Relaxed surfaces of Ti2Cr2ZnSi7 (C2/c)

Miller indices refer to the conventional cell with roughly a = 9.3 Å, b = 16.0 Å, c = 4.8 Å, beta = 119.1°. A slab's termination, or an adsorbate's site, needn't be the most stable one. Unless it was free, the lattice is the bulk crystal's, which may come from another functional.

A (110) slab (8 Cr, 28 Si, 8 Ti and 4 Zn atoms), relaxed in r2SCAN:
48
Lattice="4.8284 0 0 2.2495 9.0114 0 0 0 28.9437" pbc="T T F"
Si 5.738 3.853 7.632
Si 6.069 8.786 7.654
Zn 3.516 7.285 8.028
Si 2.398 2.099 8.317
Ti 5.891 6.298 8.47
Cr 4.743 1.787 8.772
Ti 3.481 4.497 9.233
Cr 2.332 0.112 9.727
Si 2.181 8.462 9.824
Si 1.043 3.879 9.967
Si 4.605 6.61 10.598
Si 3.415 2.111 10.776
Si 2.227 6.031 10.929
Si 1.006 1.614 11.043
Si 4.503 4.268 11.904
Si 5.728 8.836 11.918
Cr 2.101 3.603 12.17
Ti 3.318 8.165 12.176
Ti 5.704 6.385 13.046
Cr 4.536 1.896 13.073
Si 2.151 1.271 13.442
Zn 3.286 5.691 13.459
Si 5.698 3.986 14.289
Si 6.843 8.482 14.344
Si 4.401 7.871 14.602
Si 3.296 3.355 14.657
Zn 0.879 1.651 15.487
Si 2.014 6.07 15.504
Ti 3.29 0.956 15.9
Cr 4.458 5.446 15.873
Cr 2.065 3.738 16.776
Ti 3.098 8.187 16.77
Si 4.491 3.073 17.041
Si 5.516 7.517 17.027
Si 3.16 5.727 17.902
Si 1.94 1.31 18.016
Si 5.579 5.231 18.169
Si 4.39 0.731 18.347
Si 3.123 3.462 18.979
Si 4.234 7.891 19.121
Cr 1.834 7.23 19.219
Ti 5.514 2.844 19.712
Cr 4.252 5.555 20.174
Ti 3.104 1.043 20.476
Si 1.768 5.242 20.629
Zn 0.651 0.057 20.917
Si 3.257 3.489 21.314
Si 5.175 7.567 21.292

A (001) slab (12 Cr, 42 Si, 12 Ti and 6 Zn atoms), relaxed in r2SCAN:
72
Lattice="9.2879 0 0 -4.6382 8.0469 0 0 0 25.281" pbc="T T F"
Zn 2.318 0.539 6.839
Si -2.285 6.172 6.752
Ti -1.546 3.751 7.233
Si 2.639 8.015 7.192
Si 0.876 4.255 7.347
Ti 0.35 6.79 7.27
Si 0.356 1.888 7.364
Si 5.151 4.702 7.386
Si 2.904 5.679 7.423
Si 4.508 1.24 7.477
Cr 2.994 3.15 7.63
Cr 4.902 7.209 7.652
Zn 7.607 1.721 9.096
Ti -1.74 7.023 9.258
Si 5.35 0.223 9.409
Ti 5.192 3.03 9.356
Si 2.851 1.687 9.536
Si 0.593 5.609 9.489
Si 0.587 0.511 9.573
Cr 0.689 3.1 9.602
Si -1.763 4.393 9.579
Si 2.86 4.462 9.582
Si 5.157 5.761 9.574
Cr 2.872 6.99 9.585
Ti 6.399 1.024 11.516
Si -0.596 7.663 11.519
Cr 1.748 1.092 11.638
Si -0.603 2.349 11.55
Si 4.047 2.405 11.555
Si 1.813 3.658 11.628
Si 6.384 3.711 11.57
Cr 4.008 5.007 11.625
Zn -2.903 6.415 11.581
Si 1.723 6.359 11.615
Si 4.096 7.714 11.617
Ti -0.532 5.004 11.667
Ti 4.012 1.022 13.629
Cr -0.528 1.019 13.67
Si 6.384 2.315 13.725
Si 1.667 2.368 13.668
Si -0.566 3.621 13.74
Si 4.084 3.677 13.745
Cr 1.732 4.934 13.657
Si 4.034 6.359 13.678
Si -2.881 7.714 13.681
Zn 1.745 7.658 13.715
Ti 6.369 5.002 13.779
Si -0.562 6.41 13.776
Si 7.611 0.266 15.721
Si 0.62 1.564 15.713
Si 5.243 1.633 15.716
Cr 2.791 2.926 15.693
Si 2.893 5.515 15.723
Cr -4.031 7.083 15.71
Si 2.887 0.417 15.807
Si 0.629 4.34 15.759
Ti -1.711 2.996 15.939
Si -1.87 5.803 15.886
Ti 0.581 7.05 16.037
Zn 5.162 4.305 16.198
Cr 3.227 6.864 17.643
Cr 0.485 2.876 17.665
Si -1.029 4.786 17.819
Si 0.576 0.347 17.872
Si 7.616 1.325 17.909
Si 2.604 1.772 17.948
Si 3.126 4.14 17.93
Ti -1.509 7.283 18.025
Ti 5.025 2.275 18.062
Si 5.489 6.058 18.103
Zn 1.162 5.486 18.456
Si 1.127 7.901 18.543

A (26-1) slab (20 Cr, 70 Si, 20 Ti and 10 Zn atoms), relaxed in r2SCAN:
120
Lattice="9.6298 0 0 2.9435 14.6391 0 0 0 24.3091" pbc="T T F"
Ti 3.189 1.481 7.278
Zn 5.919 6.541 7.282
Si 3.562 11.139 7.294
Si 7.15 13.578 7.298
Ti 8.074 1.694 7.354
Si 6.976 4.253 7.421
Si 12.01 13.697 7.351
Si 2.178 4.129 7.514
Si 10.711 6.442 7.523
Si 8.372 11.077 7.51
Zn 9.555 14.066 7.568
Cr 4.65 8.839 7.665
Cr 9.497 8.76 7.717
Si 7.058 8.937 7.744
Si 4.798 13.95 7.719
Si 5.621 2.014 7.923
Ti 4.575 4.365 7.916
Cr 5.897 11.545 7.938
Si 0.848 2.037 7.964
Ti 9.36 4.341 8.012
Si 3.44 6.706 7.999
Si 2.271 9.17 7.999
Cr 10.815 11.514 8.027
Si 8.282 6.697 8.162
Si 4.346 0.481 9.387
Si 9.162 0.485 9.47
Ti 3.547 12.676 9.525
Ti 8.392 12.726 9.563
Zn 3.241 3.061 9.667
Si 8.043 3.06 9.708
Cr 2.103 5.514 9.723
Si 10.684 7.75 9.704
Si 5.885 7.793 9.73
Si 4.668 10.276 9.716
Si 9.506 10.254 9.735
Cr 6.981 5.397 9.776
Ti 1.951 0.881 10.028
Zn 7.115 10.496 10.045
Ti 6.748 0.92 10.071
Si 5.634 3.338 10.127
Si 5.968 13.079 10.145
Si 10.783 13.148 10.149
Si 0.837 3.362 10.172
Si 4.542 5.765 10.224
Cr 3.398 8.192 10.203
Si 2.305 10.554 10.176
Si 9.369 5.783 10.332
Cr 8.318 8.075 10.316
Si 4.682 11.804 11.829
Zn 3.567 14.284 11.841
Si 8.384 14.271 11.832
Cr 4.373 2.014 11.886
Cr 9.124 2.105 11.868
Si 8.053 4.421 11.897
Si 3.238 4.458 11.948
Ti 5.837 9.312 11.917
Ti 10.644 9.299 11.925
Si 9.512 11.744 11.852
Si 6.948 6.844 11.951
Si 2.151 6.863 11.961
Si 5.966 14.591 12.346
Si 1.935 2.357 12.36
Si 6.75 2.394 12.41
Cr 5.678 4.709 12.439
Cr 10.43 4.801 12.422
Ti 11.909 12.141 12.391
Ti 7.103 12.154 12.383
Si 10.798 14.61 12.357
Zn 4.549 7.17 12.467
Si 9.363 7.182 12.476
Si 3.435 9.649 12.479
Si 8.235 9.71 12.456
Si 5.434 1.032 13.976
Cr 9.428 13.379 13.992
Si 0.631 1.049 14.084
Si 4.336 3.453 14.136
Si 5.812 10.9 14.132
Cr 4.719 13.261 14.104
Si 9.169 3.477 14.181
Ti 8.055 5.895 14.237
Si 6.963 8.306 14.159
Si 2.149 8.375 14.163
Ti 3.222 5.934 14.28
Zn 10.632 10.957 14.263
Cr 7.822 1.418 14.532
Cr 3.07 1.301 14.584
Zn 1.932 3.754 14.641
Si 6.76 3.755 14.6
Si 3.448 11.178 14.592
Si 8.24 11.2 14.573
Si 7.062 13.704 14.604
Si 11.862 13.661 14.577
Ti 9.355 8.728 14.744
Si 5.641 6.329 14.838
Ti 4.569 8.777 14.783
Si 10.457 6.334 14.921
Si 6.521 0.118 16.146
Si 1.733 0.109 16.309
Ti 5.443 2.473 16.296
Si 4.325 4.777 16.344
Cr 6.932 9.939 16.281
Si 5.846 12.284 16.309
Ti 0.598 2.45 16.392
Si 9.182 4.801 16.385
Cr 2.219 9.909 16.369
Si 3.319 7.504 16.589
Si 10.688 12.516 16.563
Cr 3.467 12.615 16.643
Cr 8.25 12.694 16.591
Zn 8.192 7.387 16.74
Si 4.092 0.372 16.785
Si 2.995 2.685 16.794
Si 9.374 10.376 16.798
Si 7.827 2.562 16.887
Zn 8.884 0.274 17.025
Ti 6.729 5.121 16.954
Ti 1.984 5.334 17.03
Si 5.737 7.756 16.957
Si 10.596 7.877 17.01
Si 4.555 10.315 17.013

A (130) slab (12 Cr, 42 Si, 12 Ti and 6 Zn atoms, net moment 2.3 μB), relaxed in r2SCAN with the first 24 atoms held:
72
Lattice="4.8284 0 0 1.9202 14.6104 0 0 0 26.6103" pbc="T T F"
Zn 5.706 14.407 11.826
Cr 4.942 2.257 11.905
Si 2.326 7.039 11.92
Ti 3.457 9.5 11.881
Si 4.603 11.935 11.918
Si 1.207 4.581 11.955
Si 3.621 4.271 12.425
Si 2.502 1.814 12.46
Cr 4.715 6.596 12.475
Si 2.145 11.528 12.462
Ti 3.292 13.963 12.498
Zn 5.871 9.057 12.554
Si 4.889 0.686 14.134
Si 1.207 3.176 14.087
Cr 2.3 5.543 14.072
Si 3.457 8.024 14.12
Si 4.587 10.434 14.159
Ti 5.706 12.86 14.173
Si 2.518 0.346 14.722
Ti 3.621 2.783 14.683
Si 4.74 5.208 14.697
Si 1.042 7.618 14.736
Cr 2.199 10.099 14.784
Si 3.292 12.466 14.769
Zn 1.274 7.717 7.245
Ti 3.866 2.579 7.387
Si 4.992 4.936 7.395
Si 3.435 12.557 7.43
Si 2.712 0.121 7.466
Cr 2.245 10.186 7.565
Si 5.821 12.334 7.885
Ti 3.642 7.089 7.983
Si 4.624 9.54 7.979
Zn 1.46 2.219 8.081
Si 2.543 4.539 8.12
Cr 2.163 14.54 8.195
Si 4.926 3.636 9.608
Ti 1.221 6.055 9.583
Si 3.468 11.108 9.574
Si 3.726 1.277 9.717
Si 2.349 8.45 9.698
Cr 4.515 13.423 9.669
Ti 5.862 10.624 10.12
Si 4.775 8.188 10.158
Si 1.335 0.857 10.309
Cr 2.533 3.324 10.337
Si 3.639 5.657 10.298
Si 2.132 13.021 10.274
Zn 3.44 6.581 16.292
Ti 1.202 1.668 16.401
Cr 4.633 9.042 16.359
Si 5.714 11.332 16.409
Si 2.016 13.822 16.379
Si 2.348 4.087 16.476
Si 4.726 3.779 16.926
Si 3.322 11.034 16.865
Cr 4.404 13.335 16.856
Zn 3.59 1.166 16.977
Si 2.182 8.598 17.018
Ti 1.031 6.165 17.081
Cr 1.951 12.291 18.417
Si 4.455 7.636 18.452
Si 5.649 10.04 18.563
Si 3.15 14.552 18.64
Si 2.403 2.66 18.652
Ti 3.463 5.092 18.729
Cr 4.814 2.127 19.055
Si 4.336 12.116 19.088
Si 5.54 14.324 19.088
Si 2.099 7.287 19.193
Ti 3.232 9.683 19.215
Si 1.016 4.509 19.302
